Relaxed structures from a DFT study of Te on As's site at the Ga core of the 90° Shockley partial in GaAs (F-43m)

They can include metastable forms and reference structures, such as a clean host or a free molecule. Learned potentials proposed many of the starting structures, and made any amorphous part.

The defect in the dipole's cell (As287Ga288Te, charge -1), relaxed in r2SCAN:
576
Lattice="19.6274 -19.6999 0.0151 21.968 19.6999 -0.0305 0 0 16.0337" pbc="T T T"
As 20.427 -16.825 0.011
Ga 22.714 -15.991 0.013
As 15.676 -13.539 0.009
As 22.62 -13.535 0.012
Ga 17.994 -12.714 0.013
Ga 24.9 -12.668 0.004
As 10.979 -10.262 0.017
As 17.968 -10.252 0.012
As 24.877 -10.228 0.006
Ga 20.288 -9.432 0.012
As 20.326 -6.974 0.015
As 27.203 -6.979 0.01
Ga 29.51 -6.189 0.025
Ga 8.59 -6.129 0.016
Ga 15.701 -6.145 0.008
Ga 22.647 -6.146 0.015
As 8.495 -3.668 0.015
As 15.827 -3.684 0.006
As 22.775 -3.688 0.018
As 29.56 -3.74 0.022
Ga 3.805 -2.865 0.012
Ga 18.196 -2.868 0.016
Ga 25.105 -2.86 0.022
As 18.55 -0.425 0.01
Ga 1.108 0.417 0.024
Ga 20.879 0.42 0.016
As 35.44 2.812 -0.011
As 21.152 2.87 0.01
Ga 23.489 3.7 0.016
Ga 37.745 3.698 -0.018
Ga 16.667 3.772 0.002
As 30.601 6.101 0.012
As 16.718 6.2 0.005
As 23.588 6.158 0.007
Ga 32.938 6.945 -0.008
Ga 19.014 7.001 0.001
Ga 25.921 6.966 0.012
As 12.13 9.427 -0.008
As 19.026 9.444 -0.001
As 25.948 9.431 0.001
Ga 14.438 10.193 0.005
Ga 21.324 10.268 -0.006
Ga 28.273 10.25 0.007
As 14.417 12.618 0.025
As 21.282 12.721 -0.015
As 28.244 12.718 -0.008
Ga 23.582 13.544 -0.015
As 23.473 15.999 -0.026
As 3.453 -0.414 0.083
Ga 7.895 0.419 0.062
Ga 30.595 3.614 0.053
Ga 31.877 -3.026 0.15
Ga 13.96 0.649 0.228
As 32.439 -0.638 0.555
Ga 11.665 0.729 1.062
As 34.704 -0.624 1.742
Ga 12.174 -6.09 1.941
As 12.23 -3.602 1.851
As 10.97 2.961 1.88
Ga 8.698 7.027 1.949
As 16.976 -16.822 2.008
Ga 19.276 -15.987 2.016
As 19.167 -13.533 2.015
As 26.042 -13.495 1.994
Ga 14.468 -12.752 2.015
Ga 21.471 -12.709 2.014
As 14.467 -10.267 2.01
As 21.441 -10.254 2.013
As 28.303 -10.245 1.996
Ga 30.609 -9.482 2.009
Ga 9.813 -9.411 2.027
Ga 16.799 -9.437 2.018
Ga 23.743 -9.418 2.015
As 30.598 -7.06 2.025
As 16.842 -6.967 2.024
As 23.779 -6.968 2.017
As 9.82 -6.916 2.015
Ga 19.181 -6.152 2.022
Ga 26.087 -6.145 2.016
As 5.017 -3.675 2.025
As 19.315 -3.692 2.028
As 26.202 -3.693 2.025
Ga 35.122 -3.032 1.973
Ga 21.661 -2.855 2.022
Ga 14.681 -2.824 1.994
As 15.22 -0.401 2.039
As 22 -0.41 2.014
As 28.852 -0.442 2.03
Ga 17.519 0.421 2.029
Ga 24.38 0.414 1.998
Ga 39.274 0.423 1.969
As 4.234 2.875 2.002
As 17.726 2.877 2.009
As 24.653 2.867 2.008
Ga 27.034 3.648 2.028
Ga 34.15 3.567 1.993
Ga 20.035 3.703 2.014
Ga 6.481 3.768 1.96
Ga 13.217 3.845 1.952
As 27.094 6.125 2.009
As 34.105 6.071 1.988
As 20.133 6.158 2.006
As 13.273 6.257 2.002
Ga 29.441 6.925 2.034
Ga 15.582 6.996 2.01
Ga 22.445 6.985 2.01
As 15.583 9.426 2.019
As 22.474 9.444 2.001
As 29.46 9.417 2.009
Ga 17.873 10.247 2.003
Ga 24.789 10.267 2.002
As 17.831 12.691 1.994
As 24.758 12.729 1.993
Ga 20.115 13.526 1.989
Ga 27.075 13.561 1.997
As 20.006 15.976 1.973
Ga 22.282 16.816 1.976
As 21.964 19.273 1.984
Ga 32.905 -6.338 2.063
As 32.902 -3.937 2.131
Ga 28.524 -2.892 2.05
Ga 7.33 -2.798 2.05
Ga 4.645 0.428 2.072
As 31.721 2.794 2.089
As 7.038 -0.341 2.209
Ga 31.179 0.393 2.326
Te 11.739 -0.379 3.62
Ga 11.106 -2.988 3.938
As 38.097 -0.433 3.917
Ga 35.703 0.39 3.857
Ga 9.848 3.809 3.932
As 9.846 6.238 3.941
As 20.436 -16.822 4.019
Ga 22.725 -15.988 4.025
As 15.672 -13.553 4.014
As 22.618 -13.537 4.019
Ga 17.991 -12.723 4.017
Ga 24.906 -12.705 4.014
As 10.979 -10.275 4.026
As 17.97 -10.262 4.017
As 24.87 -10.259 4.016
Ga 13.3 -9.405 4.007
Ga 20.289 -9.438 4.017
Ga 27.165 -9.444 4.006
As 20.332 -6.981 4.019
As 27.172 -7.012 4.02
As 13.319 -6.912 3.989
Ga 29.47 -6.239 4.026
Ga 8.65 -6.056 4.03
Ga 15.676 -6.122 4.024
Ga 22.649 -6.143 4.02
As 36.236 -3.768 4.011
As 15.78 -3.651 4.035
As 22.78 -3.692 4.021
As 8.636 -3.546 4.039
Ga 3.779 -2.878 4.018
Ga 18.168 -2.851 4.024
Ga 25.106 -2.857 4.034
As 3.443 -0.422 4.021
As 25.433 -0.417 4.028
Ga 1.122 0.422 3.997
Ga 20.868 0.419 4.03
As 35.405 2.84 3.984
As 14.302 2.936 3.96
As 21.161 2.87 4.013
As 7.564 3.009 3.993
Ga 16.614 3.712 4.009
Ga 23.502 3.693 4.014
Ga 37.735 3.684 3.975
As 16.692 6.158 4.014
As 23.599 6.158 4.007
Ga 32.936 6.927 4.003
Ga 12.136 7.03 4.005
Ga 18.995 6.972 4.01
Ga 25.932 6.974 4.008
As 19.015 9.421 4.004
As 25.965 9.446 4.001
As 12.127 9.453 4.011
Ga 14.44 10.203 4.033
Ga 21.313 10.253 4.004
Ga 28.296 10.276 4.007
As 21.272 12.707 3.995
As 28.288 12.761 3.998
Ga 16.683 13.487 4.004
Ga 23.571 13.531 3.994
As 23.454 15.985 3.984
Ga 18.85 16.817 3.97
As 29.518 -3.827 4.052
Ga 31.801 -3.025 4.108
As 18.514 -0.406 4.078
Ga 27.804 0.342 4.122
Ga 14.24 0.493 4.059
As 28.164 2.812 4.053
Ga 30.573 3.581 4.112
As 30.599 6.079 4.06
As 14.419 12.625 4.059
Ga 8.019 0.622 4.309
As 31.477 -0.684 4.418
Ga 10.184 0.664 5.487
As 34.855 -0.477 5.938
Ga 39.253 0.412 5.933
As 10.944 2.958 5.921
As 16.953 -16.83 6.014
Ga 19.261 -15.999 6.021
As 19.158 -13.541 6.024
As 26.042 -13.494 6.03
Ga 14.495 -12.721 6.017
Ga 21.464 -12.717 6.024
As 21.433 -10.261 6.024
As 14.479 -10.249 6.008
As 28.31 -10.248 6.005
Ga 30.609 -9.458 6.029
Ga 9.812 -9.417 6.031
Ga 16.808 -9.433 6.018
Ga 23.735 -9.424 6.017
As 16.848 -6.971 6.014
As 23.767 -6.976 6.025
As 30.602 -7.034 6.035
As 9.819 -6.923 6.035
Ga 19.184 -6.156 6.018
Ga 26.074 -6.152 6.024
Ga 12.169 -6.092 6.023
As 4.987 -3.71 6.017
As 19.312 -3.701 6.016
As 26.181 -3.712 6.04
As 12.225 -3.599 6.036
Ga 21.652 -2.866 6.019
Ga 35.086 -2.936 6.005
Ga 7.283 -2.823 6.042
Ga 28.465 -2.822 6.021
As 21.967 -0.42 6.022
Ga 24.293 0.421 6.013
As 4.23 2.88 6.018
As 17.704 2.867 6.019
As 24.628 2.871 6.023
Ga 13.245 3.734 5.995
Ga 20.027 3.687 6.014
Ga 26.997 3.685 6.031
Ga 34.205 3.656 6.025
Ga 6.49 3.767 6.029
As 20.129 6.146 6.013
As 34.145 6.128 6.006
As 13.257 6.177 5.996
As 27.076 6.152 6.021
Ga 29.423 6.949 6.04
Ga 8.706 7.016 5.965
Ga 15.56 6.967 6.021
Ga 22.443 6.971 6.011
As 15.576 9.404 6.034
As 22.47 9.43 6.006
As 29.454 9.432 6.019
Ga 17.871 10.227 6.009
Ga 24.785 10.25 6.006
As 17.837 12.67 5.999
As 24.747 12.71 5.997
Ga 20.114 13.529 5.996
Ga 27.06 13.534 5.999
As 20.007 15.985 5.981
Ga 22.286 16.825 5.987
As 21.983 19.285 5.971
Ga 32.9 -6.269 6.075
As 32.873 -3.848 6.122
Ga 14.643 -2.788 6.052
As 28.999 -0.463 6.074
As 6.731 -0.41 6.117
Ga 4.453 0.417 6.063
Ga 17.346 0.422 6.087
As 31.888 2.774 6.116
As 14.944 -0.334 6.219
Ga 32.562 0.372 6.269
As 10.17 -0.406 7.717
Ga 10.799 -2.801 7.935
Ga 27.661 0.356 7.897
Ga 35.951 0.384 7.901
Ga 9.866 3.796 7.945
As 20.427 -16.825 8.027
Ga 22.714 -15.991 8.03
As 15.674 -13.539 8.026
As 22.62 -13.535 8.027
Ga 17.993 -12.715 8.029
Ga 24.9 -12.669 8.022
As 10.973 -10.274 8.038
As 17.963 -10.255 8.028
As 24.876 -10.229 8.022
Ga 13.305 -9.44 8.018
Ga 20.282 -9.437 8.027
Ga 27.179 -9.424 8.009
As 13.351 -6.964 8.003
As 20.314 -6.981 8.03
As 27.199 -6.983 8.023
Ga 22.63 -6.154 8.028
Ga 29.502 -6.183 8.036
Ga 8.587 -6.134 8.039
Ga 15.696 -6.148 8.021
As 36.234 -3.793 7.991
As 8.491 -3.674 8.046
As 15.82 -3.688 8.017
As 22.741 -3.702 8.034
As 29.542 -3.742 8.028
Ga 3.802 -2.869 8.035
Ga 18.187 -2.875 8.024
Ga 25.056 -2.863 8.022
As 18.534 -0.431 8.03
As 25.316 -0.421 8.045
As 38.246 -0.44 7.98
Ga 1.107 0.417 8.04
Ga 20.855 0.419 8.015
As 28.13 2.813 8.027
As 35.439 2.817 8.01
As 7.628 2.886 8.007
As 21.146 2.867 8.024
As 14.368 3.005 8.021
Ga 23.484 3.696 8.024
Ga 37.744 3.702 8.001
Ga 16.654 3.755 8.025
As 30.589 6.064 8.033
As 9.838 6.223 7.968
As 16.715 6.187 8.024
As 23.586 6.155 8.022
Ga 32.921 6.928 8.009
Ga 12.137 6.998 7.998
Ga 19.011 6.992 8.018
Ga 25.917 6.969 8.025
As 12.132 9.424 8.003
As 19.026 9.437 8.016
As 25.945 9.432 8.017
Ga 14.431 10.214 8.037
Ga 28.272 10.247 8.024
Ga 21.324 10.262 8.01
As 21.281 12.715 8.001
As 28.241 12.714 8.011
Ga 16.687 13.47 7.999
Ga 23.581 13.539 8.003
As 23.472 15.994 7.992
Ga 18.852 16.796 7.991
As 3.445 -0.417 8.103
Ga 7.874 0.404 8.104
Ga 30.542 3.557 8.072
As 14.405 12.647 8.066
Ga 31.847 -3.012 8.174
Ga 13.877 0.631 8.298
As 32.362 -0.622 8.606
Ga 11.641 0.622 9.348
As 34.671 -0.604 9.732
As 12.237 -3.578 9.88
As 10.97 2.943 9.922
As 16.981 -16.82 10.023
Ga 19.279 -15.985 10.032
As 19.167 -13.533 10.03
As 26.042 -13.497 10.009
Ga 14.459 -12.761 10.032
Ga 21.47 -12.711 10.03
As 14.46 -10.276 10.029
As 21.436 -10.258 10.029
As 28.304 -10.246 10.01
Ga 30.615 -9.494 10.019
Ga 9.812 -9.405 10.045
Ga 16.792 -9.442 10.034
Ga 23.737 -9.425 10.029
As 30.604 -7.073 10.023
As 16.831 -6.971 10.041
As 23.765 -6.977 10.03
As 9.823 -6.908 10.037
Ga 19.169 -6.159 10.037
Ga 26.071 -6.161 10.023
Ga 12.171 -6.064 9.966
As 5.02 -3.674 10.045
As 19.289 -3.7 10.047
As 26.157 -3.711 10.023
Ga 35.097 -3.011 9.995
Ga 21.627 -2.864 10.037
Ga 28.465 -2.91 10.028
Ga 14.679 -2.81 10.003
As 28.691 -0.454 9.961
Ga 24.225 0.431 10.03
Ga 39.295 0.428 9.99
As 4.233 2.876 10.019
As 17.722 2.865 10.028
As 24.621 2.872 10.034
Ga 34.136 3.55 10.008
Ga 20.029 3.695 10.032
Ga 27.003 3.672 10.03
Ga 6.483 3.765 9.983
Ga 13.213 3.833 9.993
As 27.079 6.143 10.033
As 34.091 6.057 10.005
As 13.271 6.248 10.021
As 20.132 6.151 10.024
Ga 29.434 6.923 10.043
Ga 8.697 7.027 9.969
Ga 15.579 6.988 10.027
Ga 22.443 6.982 10.025
As 15.585 9.42 10.034
As 22.474 9.441 10.017
As 29.461 9.418 10.026
Ga 17.874 10.241 10.021
Ga 24.788 10.267 10.019
As 17.835 12.685 10.012
As 24.76 12.729 10.011
Ga 20.119 13.52 10.007
Ga 27.075 13.563 10.018
As 20.012 15.971 9.992
Ga 22.286 16.814 9.995
As 21.976 19.271 10.006
Ga 32.89 -6.29 10.109
Ga 7.334 -2.795 10.092
As 15.206 -0.4 10.075
As 21.897 -0.413 10.054
Ga 4.63 0.428 10.092
Ga 17.499 0.41 10.056
As 31.688 2.744 10.12
As 32.851 -3.865 10.199
As 7.007 -0.342 10.238
Ga 30.969 0.363 10.356
As 11.763 -0.364 11.66
Ga 35.709 0.398 11.845
Ga 11.182 -2.752 11.937
As 38.098 -0.431 11.923
Ga 9.852 3.816 11.948
As 20.436 -16.823 12.035
Ga 22.724 -15.989 12.041
As 15.672 -13.551 12.029
As 22.615 -13.54 12.035
Ga 17.992 -12.722 12.032
Ga 24.903 -12.712 12.029
As 10.977 -10.274 12.042
As 17.967 -10.261 12.033
As 24.862 -10.269 12.03
Ga 27.156 -9.463 12.019
Ga 13.297 -9.401 12.024
Ga 20.286 -9.441 12.033
As 20.323 -6.984 12.035
As 27.154 -7.036 12.028
As 13.318 -6.908 12.005
Ga 29.465 -6.323 12.026
Ga 22.639 -6.152 12.033
Ga 15.673 -6.117 12.043
Ga 8.668 -6.008 12.045
As 29.449 -3.914 12.015
As 36.236 -3.763 12.016
As 22.754 -3.699 12.035
Ga 3.781 -2.878 12.037
Ga 18.154 -2.855 12.05
Ga 25.073 -2.872 12.028
As 3.441 -0.423 12.045
As 25.328 -0.42 12.028
Ga 1.126 0.422 12.02
Ga 27.643 0.384 11.962
As 35.412 2.844 11.993
As 14.289 2.876 11.977
As 21.152 2.871 12.038
As 7.568 3.009 12.011
Ga 16.589 3.684 12.023
Ga 23.488 3.707 12.034
Ga 37.744 3.688 11.987
As 16.688 6.134 12.026
As 9.844 6.244 11.963
As 23.596 6.169 12.03
Ga 32.933 6.927 12.019
Ga 12.136 7.03 12.022
Ga 18.988 6.96 12.026
Ga 25.928 6.991 12.029
As 19.015 9.411 12.02
As 12.129 9.452 12.027
As 25.968 9.461 12.023
Ga 14.441 10.199 12.043
Ga 21.313 10.247 12.021
Ga 28.301 10.293 12.021
As 21.275 12.702 12.011
As 28.305 12.781 12.014
Ga 16.688 13.49 12.018
Ga 23.573 13.529 12.012
As 23.459 15.983 12.001
Ga 18.852 16.817 11.982
As 15.769 -3.649 12.054
As 8.695 -3.495 12.053
As 18.497 -0.411 12.111
Ga 14.059 0.406 12.063
Ga 20.833 0.423 12.081
As 28.14 2.819 12.054
Ga 30.566 3.587 12.123
As 30.591 6.082 12.075
As 14.425 12.623 12.068
Ga 31.667 -3.047 12.203
Ga 8.052 0.621 12.304
As 31.143 -0.644 12.687
Ga 10.293 0.608 13.315
As 28.882 -0.614 13.814
As 34.809 -0.475 13.897
Ga 39.249 0.415 13.945
As 10.939 2.926 13.925
As 16.955 -16.829 14.028
Ga 19.263 -15.998 14.037
As 19.157 -13.541 14.04
As 26.04 -13.494 14.047
Ga 14.502 -12.715 14.034
Ga 21.463 -12.72 14.041
As 21.429 -10.264 14.041
As 14.482 -10.244 14.022
As 28.306 -10.245 14.022
Ga 30.61 -9.469 14.047
Ga 9.814 -9.405 14.044
Ga 16.811 -9.428 14.036
Ga 23.731 -9.435 14.034
As 16.85 -6.966 14.033
As 23.757 -6.987 14.039
As 9.824 -6.909 14.045
Ga 19.186 -6.154 14.04
Ga 26.064 -6.189 14.038
Ga 12.169 -6.063 14.027
As 4.998 -3.701 14.032
As 19.314 -3.699 14.039
As 26.133 -3.745 14.042
As 12.226 -3.571 14.028
Ga 28.439 -3.016 14.011
Ga 21.657 -2.863 14.046
Ga 35.079 -2.937 14.001
Ga 7.298 -2.808 14.031
As 4.229 2.882 14.034
As 17.704 2.867 14.036
As 24.623 2.88 14.043
Ga 13.229 3.729 13.982
Ga 20.024 3.691 14.036
Ga 26.986 3.688 14.035
Ga 34.227 3.669 14.037
Ga 6.488 3.768 14.038
As 20.127 6.15 14.033
As 34.152 6.139 14.02
As 13.256 6.174 14.01
As 27.078 6.154 14.037
Ga 8.702 7.022 13.979
Ga 15.561 6.958 14.027
Ga 22.441 6.977 14.033
As 15.581 9.392 14.038
As 22.472 9.435 14.027
As 29.455 9.444 14.033
Ga 17.872 10.224 14.021
Ga 24.786 10.257 14.026
As 17.841 12.668 14.01
As 24.752 12.716 14.016
Ga 20.118 13.528 14.01
Ga 27.066 13.543 14.012
As 20.012 15.985 13.991
Ga 22.289 16.826 14.001
As 21.979 19.285 13.987
As 30.602 -7.045 14.054
Ga 32.903 -6.29 14.079
As 32.87 -3.864 14.129
Ga 14.637 -2.789 14.081
As 6.747 -0.396 14.118
As 21.983 -0.417 14.057
Ga 4.467 0.42 14.077
Ga 17.335 0.424 14.104
Ga 24.309 0.432 14.054
As 31.905 2.805 14.127
Ga 29.422 6.964 14.053
As 14.949 -0.339 14.202
Ga 32.552 0.405 14.358
As 10.163 -0.409 15.608
Ga 10.804 -2.792 15.928
Ga 35.914 0.365 15.902
Ga 9.862 3.803 15.93
Ga 13.312 -9.432 16.031
Ga 27.181 -9.422 16.029
As 13.355 -6.957 16.005
As 36.239 -3.793 15.987
As 25.515 -0.419 15.992
As 38.225 -0.439 15.979
Ga 27.921 0.4 15.999
As 28.192 2.85 16.014
As 7.627 2.894 16.019
As 14.381 3.032 16.017
As 9.837 6.229 15.978
Ga 12.137 7.001 16.01
Ga 16.69 13.468 16.007
Ga 18.855 16.798 15.996
